Relaxed structures from a DFT study of an adlayer of CH on Al-terminated γ-TiAl(110)

They can include metastable forms and reference structures, such as a clean host or a free molecule. Learned potentials proposed many of the starting structures, and made any amorphous part.

A slab (Al48CHTi36), relaxed in rev-vdW-DF2 with the first 48 atoms held:
86
Lattice="12.1905 0 0 -4.0635 11.2331 0 0 0 25" pbc="T T F"
Al 0 1.404 6
Al 4.064 1.404 6
Al 8.127 1.404 6
Al 0 4.212 6
Al 4.064 4.212 6
Al 8.127 4.212 6
Al 0 7.021 6
Al 4.064 7.021 6
Al 8.127 7.021 6
Al 0 9.829 6
Al 4.064 9.829 6
Al 8.127 9.829 6
Ti 2.032 0 7.404
Ti 6.095 0 7.404
Ti 10.159 0 7.404
Ti 2.032 2.808 7.404
Ti 6.095 2.808 7.404
Ti 10.159 2.808 7.404
Ti -2.032 5.617 7.404
Ti 2.032 5.617 7.404
Ti 6.095 5.617 7.404
Ti -2.032 8.425 7.404
Ti 2.032 8.425 7.404
Ti 6.095 8.425 7.404
Al 0 1.404 8.808
Al 4.064 1.404 8.808
Al 8.127 1.404 8.808
Al 0 4.212 8.808
Al 4.064 4.212 8.808
Al 8.127 4.212 8.808
Al 0 7.021 8.808
Al 4.064 7.021 8.808
Al 8.127 7.021 8.808
Al 0 9.829 8.808
Al 4.064 9.829 8.808
Al 8.127 9.829 8.808
Ti 2.032 0 10.212
Ti 6.095 0 10.212
Ti 10.159 0 10.212
Ti 2.032 2.808 10.212
Ti 6.095 2.808 10.212
Ti 10.159 2.808 10.212
Ti -2.032 5.617 10.212
Ti 2.032 5.617 10.212
Ti 6.095 5.617 10.212
Ti -2.032 8.425 10.212
Ti 2.032 8.425 10.212
Ti 6.095 8.425 10.212
Al -0.001 1.391 11.638
Al 4.064 1.409 11.631
Al 8.126 1.403 11.629
Al -0.003 4.215 11.629
Al 4.064 4.212 11.636
Al 8.13 4.21 11.629
Al 0.001 7.022 11.629
Al 4.063 7.016 11.631
Al 8.128 7.034 11.638
Al -0.005 9.831 11.631
Al 4.068 9.828 11.631
Al 8.127 9.829 11.649
Ti 2.007 2.803 13.04
Ti 6.105 2.805 13.044
Ti 10.172 2.797 13.034
Ti 2.022 5.619 13.044
Ti 6.12 5.622 13.04
Ti 10.146 5.628 13.034
Ti 2.058 0.001 13.073
Ti -2.006 8.429 13.073
Ti 2.032 8.434 13.065
Ti 6.069 8.424 13.073
Ti 2.031 11.222 13.07
Ti 6.069 11.229 13.073
Al 4.042 1.444 14.35
Al 4.083 6.983 14.349
Al -0.004 1.393 14.36
Al 8.151 1.434 14.352
Al -0.007 4.212 14.362
Al 4.064 4.213 14.355
Al 8.133 4.213 14.363
Al -0.022 6.992 14.351
Al 8.131 7.032 14.36
Al -0.02 9.832 14.426
Al 4.083 9.825 14.426
Al 8.127 9.829 14.36
C 2.031 9.832 14.698
H 2.031 9.823 15.804

A slab (Al48CHTi36), relaxed in rev-vdW-DF2 with the first 48 atoms held:
86
Lattice="12.1905 0 0 -4.0635 11.2331 0 0 0 25" pbc="T T F"
Al 0 1.404 6
Al 4.064 1.404 6
Al 8.127 1.404 6
Al 0 4.212 6
Al 4.064 4.212 6
Al 8.127 4.212 6
Al 0 7.021 6
Al 4.064 7.021 6
Al 8.127 7.021 6
Al 0 9.829 6
Al 4.064 9.829 6
Al 8.127 9.829 6
Ti 2.032 0 7.404
Ti 6.095 0 7.404
Ti 10.159 0 7.404
Ti 2.032 2.808 7.404
Ti 6.095 2.808 7.404
Ti 10.159 2.808 7.404
Ti -2.032 5.617 7.404
Ti 2.032 5.617 7.404
Ti 6.095 5.617 7.404
Ti -2.032 8.425 7.404
Ti 2.032 8.425 7.404
Ti 6.095 8.425 7.404
Al 0 1.404 8.808
Al 4.064 1.404 8.808
Al 8.127 1.404 8.808
Al 0 4.212 8.808
Al 4.064 4.212 8.808
Al 8.127 4.212 8.808
Al 0 7.021 8.808
Al 4.064 7.021 8.808
Al 8.127 7.021 8.808
Al 0 9.829 8.808
Al 4.064 9.829 8.808
Al 8.127 9.829 8.808
Ti 2.032 0 10.212
Ti 6.095 0 10.212
Ti 10.159 0 10.212
Ti 2.032 2.808 10.212
Ti 6.095 2.808 10.212
Ti 10.159 2.808 10.212
Ti -2.032 5.617 10.212
Ti 2.032 5.617 10.212
Ti 6.095 5.617 10.212
Ti -2.032 8.425 10.212
Ti 2.032 8.425 10.212
Ti 6.095 8.425 10.212
Al 0 1.404 11.649
Al 4.059 1.406 11.631
Al 8.132 1.403 11.631
Al -0.001 4.199 11.638
Al 4.064 4.217 11.631
Al 8.126 4.212 11.629
Al -0.003 7.023 11.629
Al 4.064 7.021 11.636
Al 8.13 7.019 11.629
Al 0.001 9.83 11.629
Al 4.063 9.825 11.631
Al 8.128 9.843 11.638
Ti -2.019 5.606 13.034
Ti 2.007 5.611 13.04
Ti 6.106 5.614 13.045
Ti -2.045 8.437 13.034
Ti 2.021 8.428 13.044
Ti 6.12 8.431 13.04
Ti 2.058 0.005 13.073
Ti 6.096 0.011 13.069
Ti 10.133 -0.001 13.073
Ti 2.058 2.81 13.072
Ti 6.095 2.799 13.067
Ti 10.132 2.804 13.073
Al 4.043 4.252 14.349
Al 4.084 9.789 14.349
Al 0 1.405 14.36
Al 4.043 1.409 14.426
Al 8.147 1.402 14.426
Al -0.004 4.201 14.36
Al 8.15 4.242 14.352
Al -0.007 7.02 14.363
Al 4.063 7.021 14.355
Al 8.134 7.022 14.363
Al -0.023 9.799 14.352
Al 8.131 9.841 14.36
C 6.095 1.407 14.698
H 6.095 1.406 15.804

A slab (Al48C3H3Ti36), relaxed in rev-vdW-DF2 with the first 48 atoms held:
90
Lattice="12.1905 0 0 -4.0635 11.2331 0 0 0 25" pbc="T T F"
Al 0 1.404 6
Al 4.064 1.404 6
Al 8.127 1.404 6
Al 0 4.212 6
Al 4.064 4.212 6
Al 8.127 4.212 6
Al 0 7.021 6
Al 4.064 7.021 6
Al 8.127 7.021 6
Al 0 9.829 6
Al 4.064 9.829 6
Al 8.127 9.829 6
Ti 2.032 0 7.404
Ti 6.095 0 7.404
Ti 10.159 0 7.404
Ti 2.032 2.808 7.404
Ti 6.095 2.808 7.404
Ti 10.159 2.808 7.404
Ti -2.032 5.617 7.404
Ti 2.032 5.617 7.404
Ti 6.095 5.617 7.404
Ti -2.032 8.425 7.404
Ti 2.032 8.425 7.404
Ti 6.095 8.425 7.404
Al 0 1.404 8.808
Al 4.064 1.404 8.808
Al 8.127 1.404 8.808
Al 0 4.212 8.808
Al 4.064 4.212 8.808
Al 8.127 4.212 8.808
Al 0 7.021 8.808
Al 4.064 7.021 8.808
Al 8.127 7.021 8.808
Al 0 9.829 8.808
Al 4.064 9.829 8.808
Al 8.127 9.829 8.808
Ti 2.032 0 10.212
Ti 6.095 0 10.212
Ti 10.159 0 10.212
Ti 2.032 2.808 10.212
Ti 6.095 2.808 10.212
Ti 10.159 2.808 10.212
Ti -2.032 5.617 10.212
Ti 2.032 5.617 10.212
Ti 6.095 5.617 10.212
Ti -2.032 8.425 10.212
Ti 2.032 8.425 10.212
Ti 6.095 8.425 10.212
Al 0.001 1.385 11.625
Al 4.063 1.424 11.625
Al 8.127 1.404 11.619
Al 0.003 4.229 11.629
Al 4.066 4.215 11.645
Al 8.13 4.207 11.609
Al 0 7.021 11.642
Al 4.061 6.998 11.624
Al 8.13 7.044 11.625
Al -0.004 9.813 11.628
Al 4.061 9.835 11.61
Al 8.124 9.826 11.645
Ti 6.069 0 13.034
Ti 10.185 2.807 13.032
Ti 1.973 2.81 13.054
Ti 6.132 2.814 13.052
Ti 2.028 5.615 13.103
Ti 6.166 5.629 13.076
Ti 10.101 5.622 13.089
Ti -2.028 8.426 13.102
Ti 2.088 8.418 13.086
Ti 6.025 8.413 13.078
Ti -1.973 11.232 13.054
Ti 6.059 11.227 13.052
Al 0.008 1.359 14.327
Al 8.127 1.404 14.319
Al 4.055 1.45 14.327
Al 4.054 4.177 14.332
Al 0 7.021 14.338
Al 8.139 9.866 14.333
Al 0.011 4.217 14.413
Al 8.117 4.16 14.396
Al 4.057 6.947 14.405
Al 8.133 7.096 14.405
Al -0.012 9.825 14.413
Al 4.073 9.881 14.396
C 10.153 4.197 14.68
C 6.095 7.019 14.704
C 2.036 9.845 14.679
H 10.146 4.148 15.785
H 6.094 7.019 15.81
H 2.043 9.884 15.784

A slab (Al48C3H3Ti36), relaxed in rev-vdW-DF2 with the first 48 atoms held:
90
Lattice="12.1905 0 0 -4.0635 11.2331 0 0 0 25" pbc="T T F"
Al 0 1.404 6
Al 4.064 1.404 6
Al 8.127 1.404 6
Al 0 4.212 6
Al 4.064 4.212 6
Al 8.127 4.212 6
Al 0 7.021 6
Al 4.064 7.021 6
Al 8.127 7.021 6
Al 0 9.829 6
Al 4.064 9.829 6
Al 8.127 9.829 6
Ti 2.032 0 7.404
Ti 6.095 0 7.404
Ti 10.159 0 7.404
Ti 2.032 2.808 7.404
Ti 6.095 2.808 7.404
Ti 10.159 2.808 7.404
Ti -2.032 5.617 7.404
Ti 2.032 5.617 7.404
Ti 6.095 5.617 7.404
Ti -2.032 8.425 7.404
Ti 2.032 8.425 7.404
Ti 6.095 8.425 7.404
Al 0 1.404 8.808
Al 4.064 1.404 8.808
Al 8.127 1.404 8.808
Al 0 4.212 8.808
Al 4.064 4.212 8.808
Al 8.127 4.212 8.808
Al 0 7.021 8.808
Al 4.064 7.021 8.808
Al 8.127 7.021 8.808
Al 0 9.829 8.808
Al 4.064 9.829 8.808
Al 8.127 9.829 8.808
Ti 2.032 0 10.212
Ti 6.095 0 10.212
Ti 10.159 0 10.212
Ti 2.032 2.808 10.212
Ti 6.095 2.808 10.212
Ti 10.159 2.808 10.212
Ti -2.032 5.617 10.212
Ti 2.032 5.617 10.212
Ti 6.095 5.617 10.212
Ti -2.032 8.425 10.212
Ti 2.032 8.425 10.212
Ti 6.095 8.425 10.212
Al 0.005 1.404 11.612
Al 4.064 1.422 11.624
Al 8.127 1.388 11.631
Al 0.007 4.229 11.63
Al 4.066 4.215 11.638
Al 8.122 4.204 11.615
Al -0.005 7.02 11.641
Al 4.061 7.021 11.642
Al 8.126 7.021 11.608
Al 0.003 9.812 11.63
Al 4.063 9.829 11.638
Al 8.124 9.836 11.615
Ti 2.06 -0.001 13.039
Ti 10.194 -0.001 13.05
Ti 1.999 2.822 13.048
Ti 10.166 2.807 13.035
Ti 6.127 2.799 13.06
Ti 2.044 5.627 13.096
Ti 6.128 5.622 13.076
Ti 10.107 5.603 13.089
Ti -2.081 8.434 13.086
Ti 2.04 8.42 13.094
Ti 6.128 8.416 13.071
Ti 1.975 11.23 13.055
Al 0.007 1.411 14.32
Al 4.08 1.448 14.333
Al 8.115 1.354 14.327
Al 4.045 4.186 14.337
Al 0.026 7.022 14.328
Al 4.053 9.859 14.332
Al 8.116 4.146 14.395
Al 0.018 4.22 14.406
Al 4.055 7.023 14.419
Al 8.128 7.019 14.38
Al 0.009 9.824 14.412
Al 8.111 9.887 14.392
C 10.159 4.181 14.687
C 6.101 7.008 14.701
C -2.037 9.868 14.688
H 10.156 4.139 15.792
H 6.123 7.023 15.807
H -2.056 9.891 15.793

A slab (Al48C3H3Ti36), relaxed in rev-vdW-DF2 with the first 48 atoms held:
90
Lattice="12.1905 0 0 -4.0635 11.2331 0 0 0 25" pbc="T T F"
Al 0 1.404 6
Al 4.064 1.404 6
Al 8.127 1.404 6
Al 0 4.212 6
Al 4.064 4.212 6
Al 8.127 4.212 6
Al 0 7.021 6
Al 4.064 7.021 6
Al 8.127 7.021 6
Al 0 9.829 6
Al 4.064 9.829 6
Al 8.127 9.829 6
Ti 2.032 0 7.404
Ti 6.095 0 7.404
Ti 10.159 0 7.404
Ti 2.032 2.808 7.404
Ti 6.095 2.808 7.404
Ti 10.159 2.808 7.404
Ti -2.032 5.617 7.404
Ti 2.032 5.617 7.404
Ti 6.095 5.617 7.404
Ti -2.032 8.425 7.404
Ti 2.032 8.425 7.404
Ti 6.095 8.425 7.404
Al 0 1.404 8.808
Al 4.064 1.404 8.808
Al 8.127 1.404 8.808
Al 0 4.212 8.808
Al 4.064 4.212 8.808
Al 8.127 4.212 8.808
Al 0 7.021 8.808
Al 4.064 7.021 8.808
Al 8.127 7.021 8.808
Al 0 9.829 8.808
Al 4.064 9.829 8.808
Al 8.127 9.829 8.808
Ti 2.032 0 10.212
Ti 6.095 0 10.212
Ti 10.159 0 10.212
Ti 2.032 2.808 10.212
Ti 6.095 2.808 10.212
Ti 10.159 2.808 10.212
Ti -2.032 5.617 10.212
Ti 2.032 5.617 10.212
Ti 6.095 5.617 10.212
Ti -2.032 8.425 10.212
Ti 2.032 8.425 10.212
Ti 6.095 8.425 10.212
Al -0.001 1.381 11.632
Al 4.069 1.423 11.628
Al 8.124 1.404 11.61
Al 0.002 4.201 11.617
Al 8.124 4.207 11.611
Al 0.001 7.021 11.611
Al 8.128 7.047 11.627
Al 0.005 9.835 11.615
Al 4.065 9.807 11.628
Al 8.127 9.833 11.644
Al 4.064 4.229 11.655
Al 4.058 7.008 11.656
Ti 6.107 0.006 13.02
Ti 10.145 5.62 12.97
Ti 2.096 0.002 13.064
Ti 1.994 2.807 13.057
Ti 6.134 2.829 13.056
Ti 10.157 2.813 13.084
Ti 1.947 5.611 13.095
Ti 6.191 5.627 13.091
Ti -1.974 8.414 13.125
Ti 1.975 8.425 13.11
Ti 6.089 8.415 13.102
Ti 6.028 11.224 13.054
Al 0.033 1.342 14.327
Al 8.1 1.39 14.329
Al 4.061 1.47 14.33
Al 4.063 4.231 14.336
Al 4.078 6.963 14.338
Al 8.089 9.873 14.33
Al 0.012 4.165 14.408
Al 8.114 4.189 14.41
Al 0.003 6.973 14.399
Al 8.123 7.062 14.414
Al 4.078 9.797 14.415
Al 0.003 9.915 14.399
C 10.158 4.081 14.688
C -2.025 7.111 14.709
C 2.028 9.813 14.691
H 10.151 4.336 15.767
H -2.015 6.855 15.787
H 2.038 9.944 15.789

A slab (Al48C3H3Ti36), relaxed in rev-vdW-DF2 with the first 48 atoms held:
90
Lattice="12.1905 0 0 -4.0635 11.2331 0 0 0 25" pbc="T T F"
Al 0 1.404 6
Al 4.064 1.404 6
Al 8.127 1.404 6
Al 0 4.212 6
Al 4.064 4.212 6
Al 8.127 4.212 6
Al 0 7.021 6
Al 4.064 7.021 6
Al 8.127 7.021 6
Al 0 9.829 6
Al 4.064 9.829 6
Al 8.127 9.829 6
Ti 2.032 0 7.404
Ti 6.095 0 7.404
Ti 10.159 0 7.404
Ti 2.032 2.808 7.404
Ti 6.095 2.808 7.404
Ti 10.159 2.808 7.404
Ti -2.032 5.617 7.404
Ti 2.032 5.617 7.404
Ti 6.095 5.617 7.404
Ti -2.032 8.425 7.404
Ti 2.032 8.425 7.404
Ti 6.095 8.425 7.404
Al 0 1.404 8.808
Al 4.064 1.404 8.808
Al 8.127 1.404 8.808
Al 0 4.212 8.808
Al 4.064 4.212 8.808
Al 8.127 4.212 8.808
Al 0 7.021 8.808
Al 4.064 7.021 8.808
Al 8.127 7.021 8.808
Al 0 9.829 8.808
Al 4.064 9.829 8.808
Al 8.127 9.829 8.808
Ti 2.032 0 10.212
Ti 6.095 0 10.212
Ti 10.159 0 10.212
Ti 2.032 2.808 10.212
Ti 6.095 2.808 10.212
Ti 10.159 2.808 10.212
Ti -2.032 5.617 10.212
Ti 2.032 5.617 10.212
Ti 6.095 5.617 10.212
Ti -2.032 8.425 10.212
Ti 2.032 8.425 10.212
Ti 6.095 8.425 10.212
Al -0.001 1.407 11.639
Al 4.063 1.407 11.619
Al 8.132 1.402 11.611
Al 0 4.21 11.641
Al 4.064 4.205 11.615
Al 8.133 4.232 11.629
Al -0.003 6.999 11.626
Al 4.065 7.019 11.611
Al -0.01 9.838 11.612
Al 4.072 9.834 11.619
Al 8.125 7.031 11.656
Al 8.126 9.814 11.651
Ti 6.122 2.809 13.012
Ti 2.013 8.421 12.967
Ti 2.048 2.811 13.064
Ti 10.123 2.817 13.057
Ti -2.026 5.628 13.101
Ti 2.077 5.637 13.12
Ti 6.046 5.612 13.11
Ti -1.949 8.414 13.09
Ti 6.026 8.421 13.094
Ti -2.025 11.227 13.055
Ti 2.035 11.201 13.083
Ti 6.085 11.23 13.056
Al 0.004 1.394 14.339
Al 4.021 1.407 14.315
Al 8.169 1.422 14.32
Al -0.029 4.167 14.341
Al 8.147 7.073 14.342
Al 8.121 9.817 14.344
Al 4.064 4.143 14.385
Al 8.14 4.243 14.408
Al -0.009 6.988 14.417
Al 4.064 7.063 14.395
Al -0.018 9.848 14.403
Al 4.086 9.857 14.403
C 6.091 4.221 14.693
C 2.035 6.934 14.71
C 2.032 9.965 14.698
H 6.09 4.089 15.791
H 2.043 7.184 15.79
H 2.033 9.702 15.774

A slab (Al48C6H6Ti36), relaxed in rev-vdW-DF2 with the first 48 atoms held:
96
Lattice="12.1905 0 0 -4.0635 11.2331 0 0 0 25" pbc="T T F"
Al 0 1.404 6
Al 4.064 1.404 6
Al 8.127 1.404 6
Al 0 4.212 6
Al 4.064 4.212 6
Al 8.127 4.212 6
Al 0 7.021 6
Al 4.064 7.021 6
Al 8.127 7.021 6
Al 0 9.829 6
Al 4.064 9.829 6
Al 8.127 9.829 6
Ti 2.032 0 7.404
Ti 6.095 0 7.404
Ti 10.159 0 7.404
Ti 2.032 2.808 7.404
Ti 6.095 2.808 7.404
Ti 10.159 2.808 7.404
Ti -2.032 5.617 7.404
Ti 2.032 5.617 7.404
Ti 6.095 5.617 7.404
Ti -2.032 8.425 7.404
Ti 2.032 8.425 7.404
Ti 6.095 8.425 7.404
Al 0 1.404 8.808
Al 4.064 1.404 8.808
Al 8.127 1.404 8.808
Al 0 4.212 8.808
Al 4.064 4.212 8.808
Al 8.127 4.212 8.808
Al 0 7.021 8.808
Al 4.064 7.021 8.808
Al 8.127 7.021 8.808
Al 0 9.829 8.808
Al 4.064 9.829 8.808
Al 8.127 9.829 8.808
Ti 2.032 0 10.212
Ti 6.095 0 10.212
Ti 10.159 0 10.212
Ti 2.032 2.808 10.212
Ti 6.095 2.808 10.212
Ti 10.159 2.808 10.212
Ti -2.032 5.617 10.212
Ti 2.032 5.617 10.212
Ti 6.095 5.617 10.212
Ti -2.032 8.425 10.212
Ti 2.032 8.425 10.212
Ti 6.095 8.425 10.212
Al 0 1.404 11.645
Al 4.06 1.374 11.592
Al 8.13 1.434 11.593
Al -0.004 4.193 11.635
Al 4.06 4.242 11.602
Al 8.132 4.218 11.622
Al -0.007 7.016 11.614
Al 4.064 7.021 11.598
Al 8.134 7.025 11.613
Al -0.005 9.822 11.621
Al 4.067 9.799 11.601
Al 8.132 9.848 11.635
Ti 6.145 0.01 12.977
Ti 6.044 2.791 12.981
Ti 2.063 0.008 13.103
Ti 10.066 0.003 13.081
Ti 2.126 2.805 13.082
Ti 10.128 2.799 13.104
Ti -2.033 5.62 13.085
Ti 2 5.597 13.101
Ti -2.03 8.42 13.086
Ti 6.127 8.444 13.101
Ti 6.124 5.582 13.162
Ti 2.004 8.459 13.161
Al 0.001 1.404 14.321
Al 4.073 1.358 14.349
Al 8.116 1.447 14.349
Al 4.069 4.241 14.333
Al 4.064 7.021 14.258
Al 4.057 9.803 14.333
Al -0.001 4.143 14.388
Al 8.148 4.195 14.389
Al -0.018 6.988 14.358
Al 8.145 7.052 14.357
Al -0.019 9.845 14.388
Al 8.128 9.898 14.389
C 6.094 1.412 14.649
C 2.05 4.197 14.731
C -2.032 7.019 14.721
C 6.077 9.841 14.731
C 6.097 4.341 14.762
C 2.03 9.704 14.761
H 6.093 1.402 15.76
H 6.099 4 15.813
H 2.046 4.171 15.834
H -2.033 7.016 15.826
H 6.077 9.87 15.834
H 2.029 10.031 15.816

A slab (Al48C6H6Ti36), relaxed in rev-vdW-DF2 with the first 48 atoms held:
96
Lattice="12.1905 0 0 -4.0635 11.2331 0 0 0 25" pbc="T T F"
Al 0 1.404 6
Al 4.064 1.404 6
Al 8.127 1.404 6
Al 0 4.212 6
Al 4.064 4.212 6
Al 8.127 4.212 6
Al 0 7.021 6
Al 4.064 7.021 6
Al 8.127 7.021 6
Al 0 9.829 6
Al 4.064 9.829 6
Al 8.127 9.829 6
Ti 2.032 0 7.404
Ti 6.095 0 7.404
Ti 10.159 0 7.404
Ti 2.032 2.808 7.404
Ti 6.095 2.808 7.404
Ti 10.159 2.808 7.404
Ti -2.032 5.617 7.404
Ti 2.032 5.617 7.404
Ti 6.095 5.617 7.404
Ti -2.032 8.425 7.404
Ti 2.032 8.425 7.404
Ti 6.095 8.425 7.404
Al 0 1.404 8.808
Al 4.064 1.404 8.808
Al 8.127 1.404 8.808
Al 0 4.212 8.808
Al 4.064 4.212 8.808
Al 8.127 4.212 8.808
Al 0 7.021 8.808
Al 4.064 7.021 8.808
Al 8.127 7.021 8.808
Al 0 9.829 8.808
Al 4.064 9.829 8.808
Al 8.127 9.829 8.808
Ti 2.032 0 10.212
Ti 6.095 0 10.212
Ti 10.159 0 10.212
Ti 2.032 2.808 10.212
Ti 6.095 2.808 10.212
Ti 10.159 2.808 10.212
Ti -2.032 5.617 10.212
Ti 2.032 5.617 10.212
Ti 6.095 5.617 10.212
Ti -2.032 8.425 10.212
Ti 2.032 8.425 10.212
Ti 6.095 8.425 10.212
Al 0.003 1.408 11.613
Al 4.063 1.411 11.613
Al 8.124 1.408 11.591
Al 0.005 4.212 11.622
Al 4.058 4.228 11.632
Al 8.124 4.187 11.603
Al 0.004 7.021 11.62
Al 4.065 7.004 11.618
Al 8.127 7.054 11.593
Al 0.004 9.829 11.612
Al 4.062 9.822 11.618
Al 8.128 9.835 11.614
Ti 10.109 5.621 12.971
Ti 2.042 0.013 13.061
Ti 10.16 0.001 13.065
Ti 2.035 2.796 13.101
Ti 6.066 2.842 13.118
Ti 10.179 2.842 13.146
Ti 2.004 5.627 13.096
Ti 6.177 5.619 13.064
Ti -2.02 8.398 13.122
Ti 2.014 8.435 13.107
Ti 6.104 8.453 13.108
Ti 2.024 11.232 13.067
Al 8.112 1.395 14.26
Al 8.13 4.191 14.336
Al 4.047 6.996 14.287
Al 8.132 7.032 14.345
Al 4.062 9.825 14.339
Al 0.014 1.383 14.355
Al 4.06 1.406 14.363
Al 0.009 4.246 14.378
Al 4.058 4.279 14.388
Al 0.005 6.993 14.38
Al 0.005 9.852 14.359
Al 8.121 9.853 14.354
C 2.033 1.452 14.721
C 10.158 4.111 14.745
C 6.101 4.207 14.737
C -2.032 7.083 14.71
C 2.034 9.81 14.73
C 6.089 9.805 14.74
H 2.035 1.377 15.822
H 6.114 4.293 15.837
H 10.158 4.401 15.811
H -2.034 6.853 15.792
H 2.03 9.877 15.832
H 6.1 9.888 15.839

A slab (Al48C6H6Ti36), relaxed in rev-vdW-DF2 with the first 48 atoms held:
96
Lattice="12.1905 0 0 -4.0635 11.2331 0 0 0 25" pbc="T T F"
Al 0 1.404 6
Al 4.064 1.404 6
Al 8.127 1.404 6
Al 0 4.212 6
Al 4.064 4.212 6
Al 8.127 4.212 6
Al 0 7.021 6
Al 4.064 7.021 6
Al 8.127 7.021 6
Al 0 9.829 6
Al 4.064 9.829 6
Al 8.127 9.829 6
Ti 2.032 0 7.404
Ti 6.095 0 7.404
Ti 10.159 0 7.404
Ti 2.032 2.808 7.404
Ti 6.095 2.808 7.404
Ti 10.159 2.808 7.404
Ti -2.032 5.617 7.404
Ti 2.032 5.617 7.404
Ti 6.095 5.617 7.404
Ti -2.032 8.425 7.404
Ti 2.032 8.425 7.404
Ti 6.095 8.425 7.404
Al 0 1.404 8.808
Al 4.064 1.404 8.808
Al 8.127 1.404 8.808
Al 0 4.212 8.808
Al 4.064 4.212 8.808
Al 8.127 4.212 8.808
Al 0 7.021 8.808
Al 4.064 7.021 8.808
Al 8.127 7.021 8.808
Al 0 9.829 8.808
Al 4.064 9.829 8.808
Al 8.127 9.829 8.808
Ti 2.032 0 10.212
Ti 6.095 0 10.212
Ti 10.159 0 10.212
Ti 2.032 2.808 10.212
Ti 6.095 2.808 10.212
Ti 10.159 2.808 10.212
Ti -2.032 5.617 10.212
Ti 2.032 5.617 10.212
Ti 6.095 5.617 10.212
Ti -2.032 8.425 10.212
Ti 2.032 8.425 10.212
Ti 6.095 8.425 10.212
Al 0.004 1.408 11.62
Al 4.063 1.41 11.603
Al 8.134 1.384 11.595
Al -0.001 4.216 11.628
Al 4.065 4.174 11.595
Al 8.131 4.231 11.603
Al -0.004 6.987 11.628
Al 4.064 7.037 11.6
Al 8.131 7.03 11.641
Al -0.006 9.831 11.616
Al 4.064 9.839 11.616
Al 8.134 9.815 11.628
Ti 10.102 2.807 13.041
Ti 6.03 5.615 12.985
Ti 2.01 8.412 13.022
Ti 10.177 0 13.094
Ti 2.03 2.811 13.058
Ti 6.16 2.817 13.068
Ti 2.117 5.619 13.113
Ti 10.136 5.612 13.105
Ti -1.999 8.424 13.144
Ti -2.042 11.218 13.079
Ti 2.026 11.198 13.121
Ti 6.081 8.38 13.188
Al 4.023 1.422 14.271
Al 8.144 1.398 14.328
Al -0.015 4.199 14.307
Al 4.064 7.008 14.342
Al 0.005 9.838 14.347
Al 4.049 9.839 14.35
Al 0.012 1.457 14.375
Al 4.064 4.123 14.358
Al 8.133 4.236 14.362
Al 0.001 6.934 14.383
Al 8.132 6.981 14.399
Al 8.146 9.845 14.373
C 10.157 1.444 14.692
C 6.093 4.073 14.691
C 2.039 6.906 14.736
C -2.02 9.842 14.75
C 6.092 7.047 14.759
C 2.024 9.925 14.753
H 10.157 1.472 15.796
H 6.112 4.294 15.775
H 6.079 6.792 15.835
H 2.055 7.106 15.823
H 2.032 9.705 15.836
H -2.018 9.893 15.852

A slab (Al48C6H6Ti36), relaxed in rev-vdW-DF2 with the first 48 atoms held:
96
Lattice="12.1905 0 0 -4.0635 11.2331 0 0 0 25" pbc="T T F"
Al 0 1.404 6
Al 4.064 1.404 6
Al 8.127 1.404 6
Al 0 4.212 6
Al 4.064 4.212 6
Al 8.127 4.212 6
Al 0 7.021 6
Al 4.064 7.021 6
Al 8.127 7.021 6
Al 0 9.829 6
Al 4.064 9.829 6
Al 8.127 9.829 6
Ti 2.032 0 7.404
Ti 6.095 0 7.404
Ti 10.159 0 7.404
Ti 2.032 2.808 7.404
Ti 6.095 2.808 7.404
Ti 10.159 2.808 7.404
Ti -2.032 5.617 7.404
Ti 2.032 5.617 7.404
Ti 6.095 5.617 7.404
Ti -2.032 8.425 7.404
Ti 2.032 8.425 7.404
Ti 6.095 8.425 7.404
Al 0 1.404 8.808
Al 4.064 1.404 8.808
Al 8.127 1.404 8.808
Al 0 4.212 8.808
Al 4.064 4.212 8.808
Al 8.127 4.212 8.808
Al 0 7.021 8.808
Al 4.064 7.021 8.808
Al 8.127 7.021 8.808
Al 0 9.829 8.808
Al 4.064 9.829 8.808
Al 8.127 9.829 8.808
Ti 2.032 0 10.212
Ti 6.095 0 10.212
Ti 10.159 0 10.212
Ti 2.032 2.808 10.212
Ti 6.095 2.808 10.212
Ti 10.159 2.808 10.212
Ti -2.032 5.617 10.212
Ti 2.032 5.617 10.212
Ti 6.095 5.617 10.212
Ti -2.032 8.425 10.212
Ti 2.032 8.425 10.212
Ti 6.095 8.425 10.212
Al -0.004 1.405 11.618
Al 4.059 1.387 11.598
Al 8.128 1.414 11.603
Al -0.001 4.202 11.603
Al 4.068 4.229 11.597
Al 8.131 4.212 11.619
Al -0.004 7.01 11.62
Al 4.069 7.006 11.612
Al 8.127 7.029 11.628
Al -0.006 9.843 11.612
Al 4.068 9.839 11.62
Al 8.128 9.82 11.628
Ti 2.077 2.815 13.014
Ti 6.05 2.801 13.014
Ti 10.159 2.808 13.05
Ti 2.032 8.425 13.005
Ti 2.016 0.027 13.12
Ti 6.111 5.589 13.12
Ti 10.143 5.638 13.099
Ti 2.035 5.65 13.134
Ti -2.01 8.411 13.117
Ti 6.074 8.438 13.117
Ti 2.029 11.199 13.134
Ti 6.112 11.211 13.099
Al 4.054 1.421 14.342
Al 8.149 1.439 14.273
Al -0.022 4.177 14.273
Al 4.073 4.195 14.341
Al 0.001 6.997 14.35
Al 4.062 9.852 14.35
Al -0.016 1.46 14.375
Al 8.143 4.155 14.375
Al 4.061 7.017 14.355
Al 8.135 7.029 14.379
Al 0.003 9.832 14.355
Al 8.119 9.821 14.379
C 2.025 1.423 14.699
C 6.103 4.194 14.699
C 2.029 6.92 14.754
C -2.026 6.952 14.756
C 2.034 9.928 14.753
C 6.09 9.898 14.756
H 2.038 1.551 15.795
H 6.089 4.067 15.796
H 2.036 7.16 15.833
H 2.028 9.689 15.833
H -2.025 6.988 15.859
H 6.088 9.863 15.859
